Relaxed surfaces of La2MgIr2 (C2/c)

Miller indices refer to the conventional cell with roughly a = 10.4 Å, b = 5.7 Å, c = 8.4 Å, beta = 108.5°. A slab's termination, or an adsorbate's site, needn't be the most stable one. Unless it was free, the lattice is the bulk crystal's, which may come from another functional.

A (11-1) slab (8 Ir, 8 La and 4 Mg atoms), relaxed in r2SCAN:
20
Lattice="5.9267 0 0 0.8353 8.7287 0 0 0 23.4584" pbc="T T F"
Mg 3.179 5.76 7.821
La 3.297 2.337 8.048
La 6.143 7.081 8.695
Ir 2.988 8.289 8.79
Ir 5.06 4.452 9.313
Ir 1.735 4.221 9.533
La 0.539 1.558 10.121
Ir 3.884 0.376 10.558
La 3.404 6.393 11.025
Mg 3.635 3.048 11.147
Mg 6.316 7.802 12.312
La 0.62 4.457 12.434
Ir 5.231 1.745 12.9
La 2.65 0.563 13.337
Ir 2.289 6.629 13.925
Ir 4.89 6.398 14.145
Ir 1.036 2.561 14.669
La 3.808 3.769 14.763
La 6.654 8.513 15.411
Mg 0.844 5.089 15.638

A (11-1) slab with H2O added as an adsorbate (2 H, 16 Ir, 16 La, 8 Mg and 1 O atoms), relaxed in r2SCAN with the first 20 atoms held:
43
Lattice="-5.0914 8.7287 0 -6.762 -8.7287 0 0 0 23.4584" pbc="T T F"
Mg -9.509 -2.968 6.571
Mg -3.583 -2.968 6.571
La -8.557 2.337 6.798
La -2.63 2.337 6.798
La -6.546 -1.648 7.445
La -5.711 7.081 7.445
Ir -9.7 -0.44 7.54
Ir -3.774 -0.44 7.54
Ir -7.628 -4.277 8.063
Ir -6.793 4.452 8.063
Ir -5.027 -4.507 8.283
Ir -4.192 4.221 8.283
La -6.223 -7.171 8.871
La -5.388 1.558 8.871
Ir -7.969 0.376 9.308
Ir -2.042 0.376 9.308
La -9.285 -2.336 9.775
La -3.358 -2.336 9.775
Mg -8.219 3.048 9.897
Mg -2.292 3.048 9.897
Mg -6.351 -0.925 11.042
Mg -5.539 7.824 11.117
La -6.146 -4.282 11.186
La -5.312 4.485 11.164
Ir -7.478 -6.955 11.636
Ir -6.577 1.763 11.668
La -9.192 0.556 12.029
La -3.251 0.549 12.14
Ir -10.36 -2.075 12.649
Ir -4.508 -2.139 12.679
Ir -1.911 -2.422 12.833
Ir -7.763 -2.33 12.887
Ir -5.768 -6.246 13.472
La -8.93 -4.937 13.507
Ir -4.831 2.561 13.468
La -7.972 3.758 13.526
La -6.172 -0.227 14.135
La -11.802 0.014 14.276
Mg -5.908 -3.681 14.407
Mg -5.066 5.178 14.374
H -2.83 -0.636 14.852
H -3.13 0.931 15.007
O -2.417 0.233 15.076

A (11-1) slab with NH3 added as an adsorbate (3 H, 16 Ir, 16 La, 8 Mg and 1 N atoms), relaxed in r2SCAN with the first 20 atoms held:
44
Lattice="-5.0914 8.7287 0 -6.762 -8.7287 0 0 0 23.4584" pbc="T T F"
Mg -9.509 -2.968 6.571
Mg -3.583 -2.968 6.571
La -8.557 2.337 6.798
La -2.63 2.337 6.798
La -6.546 -1.648 7.445
La -5.711 7.081 7.445
Ir -9.7 -0.44 7.54
Ir -3.774 -0.44 7.54
Ir -7.628 -4.277 8.063
Ir -6.793 4.452 8.063
Ir -5.027 -4.507 8.283
Ir -4.192 4.221 8.283
La -6.223 -7.171 8.871
La -5.388 1.558 8.871
Ir -7.969 0.376 9.308
Ir -2.042 0.376 9.308
La -9.285 -2.336 9.775
La -3.358 -2.336 9.775
Mg -8.219 3.048 9.897
Mg -2.292 3.048 9.897
Mg -6.357 -0.929 11.042
Mg -5.541 7.822 11.11
La -6.136 -4.284 11.185
La -5.308 4.481 11.174
Ir -7.479 -6.96 11.647
Ir -6.593 1.751 11.657
La -9.193 0.554 12.059
La -3.281 0.564 12.098
Ir -10.353 -2.092 12.646
Ir -4.494 -2.128 12.678
Ir -1.902 -2.375 12.863
Ir -7.754 -2.337 12.888
Ir -4.862 2.576 13.443
Ir -5.761 -6.229 13.463
La -8.908 -4.94 13.499
La -7.986 3.763 13.525
La -6.113 -0.24 14.139
La -5.092 8.68 14.255
Mg -5.904 -3.677 14.41
Mg -5.064 5.161 14.372
H -2.613 -0.878 15.558
H -2.811 0.741 15.708
N -2.176 -0.03 15.93
H -2.144 -0.115 16.942

A (11-1) slab (16 Ir, 16 La and 8 Mg atoms), relaxed in r2SCAN with the first 20 atoms held:
40
Lattice="-5.0914 8.7287 0 -6.762 -8.7287 0 0 0 23.4584" pbc="T T F"
Mg -9.509 -2.968 6.571
Mg -3.583 -2.968 6.571
La -8.557 2.337 6.798
La -2.63 2.337 6.798
La -6.546 -1.648 7.445
La -5.711 7.081 7.445
Ir -9.7 -0.44 7.54
Ir -3.774 -0.44 7.54
Ir -7.628 -4.277 8.063
Ir -6.793 4.452 8.063
Ir -5.027 -4.507 8.283
Ir -4.192 4.221 8.283
La -6.223 -7.171 8.871
La -5.388 1.558 8.871
Ir -7.969 0.376 9.308
Ir -2.042 0.376 9.308
La -9.285 -2.336 9.775
La -3.358 -2.336 9.775
Mg -8.219 3.048 9.897
Mg -2.292 3.048 9.897
Mg -6.369 -0.928 11.059
Mg -5.536 7.803 11.067
La -6.139 -4.276 11.185
La -5.302 4.46 11.181
Ir -7.455 -6.982 11.648
Ir -6.616 1.75 11.652
La -9.199 0.566 12.079
La -3.271 0.563 12.097
Ir -10.391 -2.09 12.682
Ir -4.473 -2.107 12.678
Ir -7.792 -2.333 12.9
Ir -1.875 -2.34 12.889
Ir -5.736 -6.182 13.432
Ir -4.881 2.559 13.416
La -8.879 -4.959 13.519
La -8.031 3.764 13.513
La -6.043 -0.229 14.162
La -5.176 8.527 14.171
Mg -5.912 -3.652 14.391
Mg -5.078 5.094 14.384
